Relaxed structures from a DFT study of Pd on Si's site paired with one Si vacancy in Pd2Si (P-62m)

They can include metastable forms and reference structures, such as a clean host or a free molecule. Learned potentials proposed many of the starting structures, and made any amorphous part.

A periodic cell (90 Pd and 45 Si atoms), relaxed in r2SCAN:
135
Lattice="0 -11.2088 0 9.7071 5.6044 0 0 0 17.506" pbc="T T T"
Pd 0.856 -9.725 0
Si 0 -7.472 0
Pd 4.092 -7.088 0
Pd 1.523 -5.604 0
Pd 7.994 -5.604 0
Pd 4.092 -4.121 0
Si 0 -3.736 0
Si 6.471 -3.736 0
Si 3.236 -1.868 0
Pd 0.856 -1.483 0
Pd 7.328 -1.483 0
Pd 4.758 0 0
Pd 7.328 1.483 0
Si 3.236 1.868 0
Si 6.471 3.736 0
Pd 1.962 -7.81 1.751
Si 3.236 -5.604 1.751
Pd 5.783 -5.604 1.751
Pd 1.962 -3.399 1.751
Pd 8.434 -3.399 1.751
Pd 5.198 -2.206 1.751
Si 0 0 1.751
Pd 2.547 0 1.751
Si 6.471 0 1.751
Pd 9.018 0 1.751
Pd 5.198 2.206 1.751
Pd 8.434 3.399 1.751
Pd 0.856 -9.725 3.501
Si 0 -7.472 3.501
Pd 4.092 -7.088 3.501
Pd 1.523 -5.604 3.501
Pd 7.994 -5.604 3.501
Pd 4.092 -4.121 3.501
Si 0 -3.736 3.501
Si 6.471 -3.736 3.501
Si 3.236 -1.868 3.501
Pd 0.856 -1.483 3.501
Pd 7.328 -1.483 3.501
Pd 4.758 0 3.501
Pd 7.328 1.483 3.501
Si 3.236 1.868 3.501
Si 6.471 3.736 3.501
Pd 1.962 -7.81 5.252
Si 3.236 -5.604 5.252
Pd 5.783 -5.604 5.252
Pd 1.962 -3.399 5.252
Pd 8.434 -3.399 5.252
Pd 5.198 -2.206 5.252
Si 0 0 5.252
Pd 2.547 0 5.252
Si 6.471 0 5.252
Pd 9.018 0 5.252
Pd 5.198 2.206 5.252
Pd 8.434 3.399 5.252
Pd 0.856 -9.725 7.002
Si 0 -7.472 7.002
Pd 4.092 -7.088 7.002
Pd 1.523 -5.604 7.002
Pd 7.994 -5.604 7.002
Pd 4.092 -4.121 7.002
Si 0 -3.736 7.002
Si 6.471 -3.736 7.002
Si 3.236 -1.868 7.002
Pd 0.856 -1.483 7.002
Pd 7.328 -1.483 7.002
Pd 4.758 0 7.002
Pd 7.328 1.483 7.002
Si 3.236 1.868 7.002
Si 6.471 3.736 7.002
Pd 1.962 -7.81 8.753
Si 3.236 -5.604 8.753
Pd 5.783 -5.604 8.753
Pd 1.962 -3.399 8.753
Pd 8.434 -3.399 8.753
Pd 5.198 -2.206 8.753
Si 0 0 8.753
Pd 2.547 0 8.753
Si 6.471 0 8.753
Pd 9.018 0 8.753
Pd 5.198 2.206 8.753
Pd 8.434 3.399 8.753
Pd 0.856 -9.725 10.504
Si 0 -7.472 10.504
Pd 4.092 -7.088 10.504
Pd 1.523 -5.604 10.504
Pd 7.994 -5.604 10.504
Pd 4.092 -4.121 10.504
Si 0 -3.736 10.504
Si 6.471 -3.736 10.504
Si 3.236 -1.868 10.504
Pd 0.856 -1.483 10.504
Pd 7.328 -1.483 10.504
Pd 4.758 0 10.504
Pd 7.328 1.483 10.504
Si 3.236 1.868 10.504
Si 6.471 3.736 10.504
Pd 1.962 -7.81 12.254
Si 3.236 -5.604 12.254
Pd 5.783 -5.604 12.254
Pd 1.962 -3.399 12.254
Pd 8.434 -3.399 12.254
Pd 5.198 -2.206 12.254
Si 0 0 12.254
Pd 2.547 0 12.254
Si 6.471 0 12.254
Pd 9.018 0 12.254
Pd 5.198 2.206 12.254
Pd 8.434 3.399 12.254
Pd 0.856 -9.725 14.005
Si 0 -7.472 14.005
Pd 4.092 -7.088 14.005
Pd 1.523 -5.604 14.005
Pd 7.994 -5.604 14.005
Pd 4.092 -4.121 14.005
Si 0 -3.736 14.005
Si 6.471 -3.736 14.005
Si 3.236 -1.868 14.005
Pd 0.856 -1.483 14.005
Pd 7.328 -1.483 14.005
Pd 4.758 0 14.005
Pd 7.328 1.483 14.005
Si 3.236 1.868 14.005
Si 6.471 3.736 14.005
Pd 1.962 -7.81 15.755
Si 3.236 -5.604 15.755
Pd 5.783 -5.604 15.755
Pd 1.962 -3.399 15.755
Pd 8.434 -3.399 15.755
Pd 5.198 -2.206 15.755
Si 0 0 15.755
Pd 2.547 0 15.755
Si 6.471 0 15.755
Pd 9.018 0 15.755
Pd 5.198 2.206 15.755
Pd 8.434 3.399 15.755

A periodic cell (91 Pd and 43 Si atoms), relaxed in r2SCAN:
134
Lattice="0 -11.2088 0 9.7071 5.6044 0 0 0 17.506" pbc="T T T"
Pd 1.503 -5.468 0.023
Pd 0.767 -1.581 0.035
Pd 7.456 1.467 0.056
Si 0.021 -3.731 0.969
Pd 2.051 -7.838 1.686
Si 3.271 -5.6 1.749
Pd 5.825 -5.594 1.747
Si 9.679 -5.574 1.737
Pd 8.348 -3.385 1.734
Pd 5.251 -2.272 1.724
Pd 9.052 -0.375 1.724
Si 6.474 -0.025 1.745
Pd 2.526 0.104 1.665
Pd 5.126 2.15 1.697
Pd 2.299 -3.161 1.766
Pd 8.117 3.58 1.751
Pd 9.691 1.866 3.31
Si 3.231 1.865 3.42
Pd 0.811 -9.644 3.461
Pd 4.178 -7.11 3.504
Pd 4.135 -4.174 3.534
Si 6.483 -3.717 3.513
Pd 7.288 -1.453 3.536
Pd 0.904 -1.307 3.545
Pd 4.702 -0.078 3.463
Pd 1.66 -5.728 3.551
Pd 8.016 -5.551 3.555
Si 9.698 -1.823 3.621
Pd 7.133 1.443 3.585
Si 6.514 3.739 3.621
Si 3.208 -1.906 3.755
Pd 5.244 -2.284 5.249
Pd 2.584 0.236 5.239
Si 0.029 -11.172 5.297
Pd 2.114 -7.916 5.279
Si 3.31 -5.618 5.306
Pd 5.788 -5.598 5.326
Pd 2.029 -3.411 5.264
Pd 8.424 -3.379 5.27
Pd 8.993 -0.094 5.282
Si 6.335 -0.029 5.317
Pd 5.018 2.091 5.34
Pd 8.355 3.501 5.325
Si 0.04 -3.7 6.703
Pd 1.54 -5.667 6.93
Pd 0.794 -9.694 7.018
Si 6.417 -3.731 6.972
Si 9.681 -1.86 6.992
Pd 7.309 -1.466 7
Pd 0.958 -1.427 7.002
Pd 7.346 1.491 6.985
Si 3.249 1.839 7.043
Pd 4.133 -7.087 7.094
Pd 7.98 -5.553 7.074
Pd 4.013 -4.051 7.096
Pd 4.689 -0.186 7.136
Si 6.497 3.744 7.098
Pd 1.587 -3.574 8.691
Pd 1.937 -7.82 8.767
Si 3.185 -5.588 8.769
Pd 5.761 -5.534 8.836
Pd 8.423 -3.35 8.81
Pd 5.493 -2.402 8.817
Si 0.005 0.003 8.78
Si 6.5 -0.013 8.764
Pd 9.039 -0.044 8.752
Pd 2.512 0.312 8.783
Pd 5.224 2.162 8.766
Pd 8.455 3.415 8.771
Si 3.216 -1.907 9.151
Pd 4.689 -0.145 10.44
Pd 4.082 -7.108 10.486
Pd 1.524 -5.649 10.538
Pd 8.002 -5.602 10.537
Pd 3.936 -3.98 10.484
Pd 1.039 -1.481 10.46
Pd 7.328 1.488 10.511
Si 6.477 3.739 10.486
Pd 0.813 -9.707 10.557
Si 0.004 -3.725 10.551
Si 6.443 -3.734 10.631
Si 9.696 -1.86 10.555
Pd 7.356 -1.431 10.583
Si 3.239 1.846 10.572
Si 3.212 -5.6 12.237
Pd 5.733 -5.584 12.184
Si 0.06 -0.026 12.241
Si 6.408 0.009 12.245
Pd 5.139 2.142 12.217
Pd 8.548 3.36 12.211
Pd 1.972 -7.821 12.294
Pd 1.762 -3.476 12.337
Pd 8.452 -3.378 12.288
Pd 5.258 -2.244 12.293
Pd 2.562 0.135 12.315
Pd 9.046 0.058 12.294
Si 3.225 -1.884 13.806
Pd 7.988 -5.606 13.916
Pd 4.091 -4.146 13.943
Si 6.478 3.738 13.942
Pd 4.111 -7.108 14.002
Si 6.468 -3.725 13.968
Si 9.695 -1.853 14.015
Pd 0.851 -1.457 14.022
Pd 7.32 -1.447 13.992
Pd 4.741 -0.004 14.046
Pd 7.324 1.496 13.971
Pd 0.84 -9.707 14.067
Si 3.225 -9.342 14.058
Pd 1.545 -5.626 14.06
Si 0.011 -3.732 14.186
Pd 5.803 -5.599 15.698
Pd 8.364 -3.418 15.697
Pd 2.118 -3.28 15.694
Pd 5.181 -2.232 15.711
Pd 9.028 -0.063 15.721
Pd 8.306 3.453 15.704
Pd 1.974 -7.772 15.803
Si 3.25 -5.576 15.752
Pd 2.515 -0.049 15.814
Si 6.5 0.035 15.751
Pd 5.274 2.218 15.79
Si 9.675 5.571 15.754
Si 0.01 -7.444 17.398
Si 3.234 -1.864 17.443
Pd 7.294 -1.481 17.434
Pd 0.8 -9.694 17.466
Si 3.229 -9.343 17.452
Pd 4.127 -7.067 17.482
Pd 7.997 -5.561 17.461
Pd 4.134 -4.159 17.471
Si 6.471 -3.725 17.452
Pd 4.773 -0.025 17.477
Si 6.479 3.729 17.45

A periodic cell (91 Pd and 43 Si atoms), relaxed in r2SCAN:
134
Lattice="0 -11.2088 0 9.7071 5.6044 0 0 0 17.506" pbc="T T T"
Pd 1.527 -5.702 0.049
Pd 0.846 -1.506 0.041
Pd 7.305 1.488 0.027
Si 0.015 -3.81 0.219
Si 0.022 -11.091 1.693
Si 3.275 -5.662 1.707
Pd 5.803 -5.654 1.717
Pd 2.107 -3.369 1.687
Pd 8.332 -3.409 1.745
Pd 5.163 -2.197 1.686
Si 6.416 -0.03 1.698
Pd 8.969 -0.029 1.739
Pd 2.551 0.219 1.678
Pd 5.065 2.148 1.708
Pd 8.335 3.467 1.703
Pd 2.146 -7.97 1.758
Si 9.682 -1.823 3.214
Pd 1.654 -5.736 3.445
Pd 4.139 -4.176 3.448
Si 3.223 -1.903 3.379
Pd 0.918 -1.293 3.416
Si 6.51 3.715 3.384
Pd 0.807 -9.637 3.538
Pd 4.177 -7.101 3.545
Pd 8.032 -5.588 3.467
Si 6.481 -3.757 3.473
Pd 7.253 -1.494 3.455
Pd 4.7 -0.05 3.506
Pd 7.16 1.425 3.47
Si 3.227 -9.339 3.576
Pd 0.017 -3.718 3.687
Pd 9.052 -0.411 5.218
Pd 2.055 -7.848 5.33
Si 3.272 -5.597 5.263
Pd 5.83 -5.557 5.275
Si 9.684 -5.596 5.258
Pd 8.335 -3.413 5.272
Pd 2.288 -3.208 5.255
Pd 5.189 -2.252 5.264
Si 6.455 -0.041 5.259
Pd 2.532 0.09 5.312
Pd 5.127 2.142 5.327
Pd 8.101 3.559 5.275
Si 9.706 1.845 6.024
Pd 0.821 -9.722 7.028
Si 0.004 -7.471 7.046
Pd 4.124 -7.065 7.044
Pd 1.479 -5.483 6.959
Pd 0.766 -1.593 6.958
Pd 7.282 -1.499 7.04
Pd 4.761 -0.035 7.041
Pd 7.462 1.435 6.969
Si 3.233 -9.339 7.069
Pd 8.008 -5.569 7.068
Pd 4.132 -4.157 7.057
Si 6.478 -3.742 7.064
Si 3.227 -1.875 7.073
Si 6.479 3.717 7.085
Pd 1.91 -7.75 8.709
Pd 2.509 -0.075 8.708
Pd 5.265 2.202 8.713
Si 3.212 -5.578 8.758
Pd 5.805 -5.594 8.815
Pd 8.432 -3.372 8.806
Pd 2.066 -3.326 8.797
Pd 5.202 -2.229 8.801
Pd 9.039 -0.176 8.812
Si 6.506 -0.013 8.758
Pd 8.312 3.447 8.807
Si 9.699 5.571 8.759
Si 9.699 1.856 10.352
Pd 0.881 -9.727 10.474
Si 3.234 -9.337 10.491
Pd 4.089 -7.102 10.471
Pd 1.537 -5.592 10.502
Si 3.227 -1.88 10.534
Pd 0.845 -1.491 10.501
Pd 4.733 0.003 10.47
Pd 7.319 1.464 10.489
Si 6.483 3.739 10.541
Pd 8.016 -5.578 10.558
Pd 4.105 -4.132 10.553
Si 6.48 -3.735 10.569
Si 9.703 -1.861 10.593
Pd 7.295 -1.488 10.571
Pd 1.978 -7.838 12.241
Pd 5.775 -5.618 12.246
Pd 9.037 0.088 12.226
Pd 5.16 2.19 12.23
Pd 8.478 3.35 12.226
Si 3.219 -5.622 12.252
Pd 1.92 -3.415 12.262
Pd 8.489 -3.366 12.276
Pd 5.158 -2.174 12.292
Si 0.046 0.006 12.254
Pd 2.551 -0.001 12.264
Si 6.439 0.021 12.253
Pd 8.013 -5.644 13.936
Si 6.473 -3.732 13.928
Pd 0.845 -9.721 14.033
Si 3.233 -9.333 14.002
Si 6.478 -7.467 13.989
Pd 4.112 -7.074 13.976
Pd 1.514 -5.644 13.993
Pd 4.072 -4.125 14.008
Si 3.229 -1.878 14.048
Pd 0.859 -1.496 14.013
Pd 7.367 -1.431 13.98
Pd 4.746 0.01 14.043
Pd 7.294 1.503 13.966
Si 9.699 1.861 13.978
Si 9.699 -1.866 14.316
Pd 2.067 -7.855 15.699
Pd 5.812 -5.613 15.696
Pd 8.265 -3.463 15.655
Pd 5.266 -2.23 15.709
Pd 9.061 0.217 15.744
Pd 5.227 2.227 15.736
Si 3.195 -5.612 15.758
Pd 1.904 -3.447 15.787
Pd 2.502 -0.021 15.762
Si 6.528 0.016 15.754
Pd 8.413 3.395 15.75
Si 9.685 5.589 15.758
Pd 0.75 -9.629 17.407
Si 3.172 -9.32 17.407
Pd 4.156 -4.14 17.445
Si 3.232 -1.892 17.433
Pd 4.732 -0.01 17.417
Si 6.484 -7.463 17.476
Pd 4.118 -7.078 17.451
Pd 8.002 -5.579 17.474
Si 6.526 -3.683 17.467
Pd 7.386 -1.449 17.46

A periodic cell (91 Pd and 43 Si atoms), relaxed in r2SCAN:
134
Lattice="0 -11.2088 0 9.7071 5.6044 0 0 0 17.506" pbc="T T T"
Pd 4.131 -7.092 0.007
Pd 1.494 -5.444 0.034
Si 3.228 -1.866 0.038
Pd 4.772 0.004 0.007
Pd 0.764 -1.621 0.053
Pd 7.481 1.476 0.052
Si 0.052 -3.739 1.173
Pd 1.971 -7.81 1.642
Si 3.277 -5.552 1.748
Si 9.693 -5.593 1.718
Pd 8.388 -3.378 1.672
Pd 5.306 -2.319 1.709
Pd 9.024 -0.324 1.671
Pd 2.523 0.093 1.666
Pd 5.795 -5.554 1.773
Pd 2.255 -3.172 1.846
Si 6.468 -0.035 1.75
Pd 5.231 2.146 1.786
Pd 8.203 3.57 1.754
Pd 1.512 -5.575 3.348
Pd 0.806 -9.677 3.404
Pd 4.066 -7.12 3.446
Pd 7.523 1.426 3.418
Si 3.239 1.846 3.357
Si 0.013 -7.436 3.497
Pd 8.012 -5.534 3.514
Si 6.472 -3.736 3.49
Pd 7.335 -1.466 3.472
Pd 0.853 -1.443 3.524
Pd 4.688 -0.139 3.504
Si 6.499 3.693 3.51
Pd 4.079 -4.108 3.624
Si 3.145 -1.922 4.312
Pd 5.33 2.22 5.138
Pd 1.873 -7.797 5.21
Pd 5.776 -5.768 5.203
Si 3.142 -5.653 5.211
Si 9.705 -5.568 5.236
Pd 1.572 -3.6 5.163
Pd 5.476 -2.337 5.248
Si 6.541 0.027 5.19
Pd 2.543 0.382 5.198
Pd 8.273 3.48 5.245
Pd 8.469 -3.331 5.257
Pd 9.091 -0.152 5.268
Pd 3.186 -1.88 6.708
Pd 0.807 -9.72 7.04
Pd 4.056 -7.182 6.952
Pd 1.543 -5.659 7.048
Pd 7.935 -5.515 6.993
Pd 4.122 -4.298 6.999
Si 0.03 -3.737 6.998
Pd 0.662 -1.438 7.033
Pd 4.878 0.102 6.999
Pd 7.401 1.479 6.973
Si 6.47 3.732 6.966
Si 6.425 -3.694 7.076
Si 9.696 -1.871 7.059
Pd 7.343 -1.436 7.058
Si 3.227 1.813 7.084
Pd 1.985 -7.851 8.784
Pd 5.79 -5.773 8.784
Si 3.255 -5.673 8.757
Si 9.633 -5.585 8.771
Pd 1.82 -3.482 8.784
Pd 8.414 -3.378 8.798
Pd 5.273 -2.249 8.769
Si 6.505 0.048 8.765
Pd 9.04 0.043 8.799
Pd 2.526 0.099 8.77
Pd 5.317 2.292 8.776
Pd 8.26 3.465 8.792
Si 3.218 -1.882 10.242
Pd 4.09 -4.148 10.449
Pd 0.839 -9.719 10.53
Pd 1.536 -5.642 10.536
Si 6.452 -3.715 10.518
Si 9.696 -1.863 10.536
Pd 0.833 -1.473 10.456
Pd 7.322 -1.466 10.532
Pd 4.755 0.007 10.452
Si 3.22 1.848 10.52
Pd 4.066 -7.122 10.557
Pd 7.982 -5.554 10.569
Si 0.017 -3.748 10.574
Pd 7.347 1.471 10.566
Si 6.475 3.737 10.597
Pd 5.762 -5.617 12.25
Pd 2.011 -3.348 12.202
Pd 5.109 -2.178 12.212
Pd 2.558 -0.042 12.236
Pd 8.449 3.399 12.248
Pd 1.929 -7.81 12.305
Si 3.23 -5.589 12.257
Pd 8.497 -3.343 12.294
Si 0.041 0 12.261
Si 6.425 -0.014 12.258
Pd 9.034 -0.05 12.28
Pd 5.179 2.18 12.267
Pd 8.002 -5.576 13.95
Si 3.237 -9.339 14.009
Pd 4.085 -7.103 14.016
Pd 1.541 -5.55 14.004
Pd 4.118 -4.14 13.973
Si 6.466 -3.733 13.967
Si 3.232 -1.872 13.957
Si 9.704 -1.862 14
Pd 0.832 -1.5 13.994
Pd 7.257 -1.49 13.987
Pd 4.737 0.024 14.035
Pd 7.347 1.466 13.975
Si 6.478 3.738 13.959
Pd 0.899 -9.747 14.057
Si 0.004 -3.733 14.216
Pd 5.789 -5.62 15.71
Pd 8.422 -3.398 15.691
Pd 2.107 -3.281 15.706
Pd 5.114 -2.184 15.735
Pd 9.035 -0.118 15.689
Pd 8.304 3.453 15.691
Pd 1.942 -7.733 15.788
Si 3.226 -5.58 15.763
Pd 2.528 -0.149 15.815
Si 6.492 0.045 15.758
Pd 5.29 2.227 15.785
Si 9.7 5.538 15.756
Pd 0.832 -9.723 17.431
Si 0.011 -7.455 17.395
Si 6.468 -3.728 17.42
Pd 7.283 -1.481 17.404
Pd 7.99 -5.568 17.45
Pd 4.115 -4.15 17.474
Si 3.233 1.867 17.46
Si 6.496 3.718 17.455

A periodic cell (91 Pd and 43 Si atoms), relaxed in r2SCAN:
134
Lattice="0 -11.2088 0 9.7071 5.6044 0 0 0 17.506" pbc="T T T"
Pd 0.859 -9.743 0.015
Pd 1.551 -5.59 0.023
Si 9.691 -1.872 0.003
Pd 0.82 -1.493 0.002
Pd 4.759 0.045 0.026
Si 0.009 -3.741 0.222
Pd 9.017 -0.091 1.645
Pd 2.072 -7.841 1.674
Si 3.297 -5.588 1.748
Pd 8.36 -3.45 1.671
Pd 2.062 -3.312 1.712
Pd 5.123 -2.197 1.75
Pd 8.276 3.455 1.724
Si 9.658 5.545 1.749
Pd 5.798 -5.593 1.758
Pd 2.55 -0.047 1.754
Si 6.487 0.061 1.769
Pd 5.33 2.265 1.805
Pd 1.529 -5.622 3.334
Si 3.275 1.892 3.313
Pd 0.817 -9.678 3.35
Si 0.001 -7.432 3.381
Si 6.463 -3.769 3.365
Si 3.169 -1.866 3.407
Pd 7.339 -1.483 3.373
Pd 4.099 -7.083 3.544
Pd 8.006 -5.579 3.539
Pd 4.77 -0.058 3.55
Pd 4.023 -4.103 3.572
Pd 0.834 -1.432 3.555
Pd 7.477 1.416 3.556
Si 6.535 3.68 3.593
Pd 1.185 -3.666 5.107
Pd 1.776 -7.745 5.235
Si 3.067 -5.563 5.239
Pd 5.764 -5.628 5.242
Pd 8.571 -3.285 5.241
Si 6.557 -0.095 5.244
Pd 2.592 0.627 5.217
Pd 5.273 2.197 5.22
Si 0.059 -11.115 5.257
Pd 5.696 -2.544 5.258
Pd 9.076 -0.303 5.26
Pd 8.336 3.483 5.295
Pd 3.147 -1.938 5.728
Si 6.458 -7.467 6.93
Pd 4.039 -7.123 6.929
Pd 4.79 -0.064 6.943
Pd 7.973 -5.523 6.989
Pd 4.029 -4.155 6.993
Pd 0.84 -1.421 6.998
Pd 7.371 1.454 6.962
Pd 0.838 -9.709 7.109
Si 0 -7.475 7.124
Pd 1.511 -5.606 7.089
Si 0.005 -3.679 7.116
Pd 7.344 -1.481 7.138
Si 6.403 -3.744 7.193
Si 3.275 1.824 7.158
Pd 5.77 -5.699 8.734
Si 3.256 -5.615 8.748
Si 6.428 0.034 8.745
Pd 5.233 2.232 8.717
Pd 8.362 3.431 8.731
Pd 2.007 -7.823 8.799
Pd 1.887 -3.413 8.809
Pd 8.413 -3.418 8.829
Pd 5.19 -2.227 8.794
Pd 2.564 0.034 8.794
Pd 9.014 0.064 8.808
Si 9.685 5.579 8.759
Si 3.224 -1.873 10.368
Pd 0.841 -9.729 10.523
Pd 4.101 -7.1 10.533
Pd 1.532 -5.633 10.526
Pd 7.974 -5.607 10.535
Pd 4.094 -4.145 10.494
Si 0.005 -3.743 10.532
Si 6.458 -3.721 10.519
Si 9.696 -1.868 10.525
Pd 0.827 -1.479 10.5
Pd 7.32 -1.459 10.511
Pd 4.761 0.02 10.509
Pd 7.318 1.498 10.522
Si 3.224 1.86 10.535
Si 6.47 -7.471 10.563
Pd 1.964 -3.384 12.23
Pd 5.16 -2.202 12.235
Pd 2.549 -0.032 12.238
Pd 1.971 -7.824 12.267
Si 3.237 -5.599 12.26
Pd 5.777 -5.59 12.286
Pd 8.43 -3.387 12.259
Si 0.002 -0.004 12.261
Si 6.464 0 12.259
Pd 9.017 -0.001 12.259
Pd 5.21 2.212 12.284
Pd 8.433 3.393 12.283
Pd 0.871 -9.728 14.001
Si 3.236 -9.339 13.991
Pd 4.084 -7.089 14.013
Pd 1.522 -5.603 13.994
Pd 8.007 -5.586 14.008
Pd 4.069 -4.114 14.007
Si 0.008 -3.741 14.042
Si 6.455 -3.736 14
Si 3.227 -1.866 13.979
Si 9.696 -1.866 13.986
Pd 0.862 -1.482 14.002
Pd 7.298 -1.494 13.999
Pd 4.75 0.007 13.995
Pd 7.343 1.459 14.015
Si 6.486 3.733 14.016
Si 3.215 -5.602 15.749
Pd 5.783 -5.591 15.703
Pd 8.477 -3.36 15.749
Pd 5.13 -2.169 15.745
Si 0.022 0.002 15.745
Si 6.462 -0.01 15.75
Pd 5.221 2.208 15.733
Pd 8.44 3.388 15.722
Pd 1.943 -7.799 15.772
Pd 1.931 -3.401 15.766
Pd 9.035 -0.082 15.76
Pd 2.553 -0.025 15.769
Si 3.239 -9.321 17.448
Pd 7.992 -5.6 17.432
Si 6.467 -3.745 17.432
Si 6.505 3.724 17.432
Pd 4.146 -7.081 17.474
Pd 4.118 -4.135 17.467
Si 3.229 -1.863 17.468
Pd 7.258 -1.496 17.491
Pd 7.353 1.467 17.468

A periodic cell (91 Pd and 43 Si atoms), relaxed in r2SCAN:
134
Lattice="0 -11.2088 0 9.7071 5.6044 0 0 0 17.506" pbc="T T T"
Pd 4.098 -4.141 0.005
Pd 0.836 -1.48 0.004
Pd 4.772 0.014 0.005
Si 3.235 -1.869 0.145
Pd 2.023 -7.832 1.701
Pd 1.901 -3.417 1.681
Pd 8.385 -3.442 1.701
Pd 5.243 -2.25 1.681
Pd 2.561 0.06 1.68
Pd 9.006 0.062 1.701
Pd 5.775 -5.661 1.801
Si 3.279 -5.595 1.769
Si 6.441 0.032 1.769
Pd 5.25 2.227 1.801
Pd 8.389 3.432 1.801
Si 9.693 5.56 1.769
Si 6.413 -3.763 3.309
Si 0.006 -3.674 3.309
Si 3.287 1.83 3.309
Pd 0.84 -9.715 3.385
Si 0 -7.473 3.397
Pd 1.521 -5.625 3.385
Pd 7.346 -1.475 3.385
Pd 3.987 -4.047 3.529
Pd 0.973 -1.431 3.529
Pd 4.746 -0.129 3.528
Pd 4.05 -7.113 3.573
Pd 7.994 -5.557 3.573
Pd 7.37 1.459 3.573
Si 6.471 3.736 3.629
Pd 1.746 -7.716 5.258
Pd 5.727 -5.617 5.257
Si 3.118 -5.526 5.257
Pd 1.337 -3.666 5.258
Pd 8.623 -3.26 5.258
Pd 5.741 -2.615 5.258
Pd 3.235 -1.869 5.252
Pd 9.044 -0.235 5.258
Si 6.461 -0.142 5.257
Si 0.128 0.061 5.258
Pd 2.629 0.674 5.258
Pd 5.236 2.163 5.257
Pd 8.45 3.451 5.258
Pd 4.05 -7.113 6.942
Pd 7.994 -5.557 6.942
Pd 7.369 1.459 6.942
Si 6.471 3.736 6.886
Pd 3.986 -4.046 6.985
Pd 0.974 -1.431 6.985
Pd 4.745 -0.129 6.986
Pd 0.839 -9.715 7.13
Si 0 -7.473 7.119
Pd 1.521 -5.625 7.13
Pd 7.346 -1.475 7.13
Si 6.413 -3.762 7.206
Si 0.006 -3.674 7.206
Si 3.287 1.83 7.206
Pd 5.775 -5.66 8.714
Si 3.279 -5.595 8.746
Si 6.44 0.032 8.746
Pd 5.249 2.226 8.714
Pd 8.389 3.432 8.713
Si 9.694 5.56 8.745
Pd 2.023 -7.832 8.814
Pd 1.902 -3.417 8.835
Pd 8.385 -3.442 8.814
Pd 5.243 -2.25 8.835
Pd 2.561 0.06 8.835
Pd 9.006 0.063 8.814
Si 3.235 -1.869 10.37
Pd 0.821 -9.725 10.529
Si 0 -7.473 10.531
Pd 4.115 -7.092 10.528
Pd 1.539 -5.636 10.529
Pd 7.979 -5.623 10.528
Pd 4.098 -4.141 10.511
Si 0.009 -3.744 10.549
Si 6.472 -3.725 10.549
Pd 0.837 -1.48 10.511
Pd 7.346 -1.455 10.529
Pd 4.771 0.014 10.511
Pd 7.319 1.504 10.528
Si 3.224 1.863 10.549
Si 6.471 3.735 10.57
Pd 1.966 -3.389 12.248
Pd 5.187 -2.208 12.248
Pd 2.554 -0.01 12.248
Pd 1.978 -7.829 12.271
Si 3.239 -5.601 12.266
Pd 5.782 -5.588 12.285
Pd 8.41 -3.405 12.271
Si 0.002 -0.006 12.266
Si 6.466 0 12.266
Pd 9.025 0.022 12.271
Pd 5.183 2.196 12.285
Pd 8.448 3.389 12.285
Pd 0.851 -9.731 14.011
Si 0 -7.473 14.011
Pd 4.091 -7.085 14.011
Pd 1.529 -5.607 14.011
Pd 7.997 -5.606 14.011
Pd 4.082 -4.114 14.01
Si 0.012 -3.736 14.011
Si 6.464 -3.727 14.011
Si 3.235 -1.869 14.009
Pd 0.868 -1.479 14.01
Pd 7.326 -1.478 14.011
Pd 4.757 -0.014 14.01
Pd 7.325 1.48 14.011
Si 3.231 1.856 14.01
Si 6.471 3.735 14.011
Pd 5.782 -5.587 15.736
Pd 5.182 2.196 15.736
Pd 8.449 3.389 15.736
Pd 1.978 -7.828 15.751
Si 3.239 -5.6 15.755
Pd 1.967 -3.388 15.773
Pd 8.41 -3.405 15.75
Pd 5.186 -2.208 15.773
Si 0.002 -0.006 15.755
Pd 2.554 -0.01 15.773
Si 6.465 -0.001 15.755
Pd 9.025 0.022 15.75
Si 6.471 3.735 17.45
Pd 0.821 -9.725 17.492
Si 0 -7.473 17.489
Pd 4.115 -7.092 17.493
Pd 1.539 -5.636 17.492
Pd 7.979 -5.623 17.493
Si 0.009 -3.744 17.472
Si 6.472 -3.725 17.472
Pd 7.346 -1.455 17.492
Pd 7.319 1.504 17.493
Si 3.224 1.863 17.472
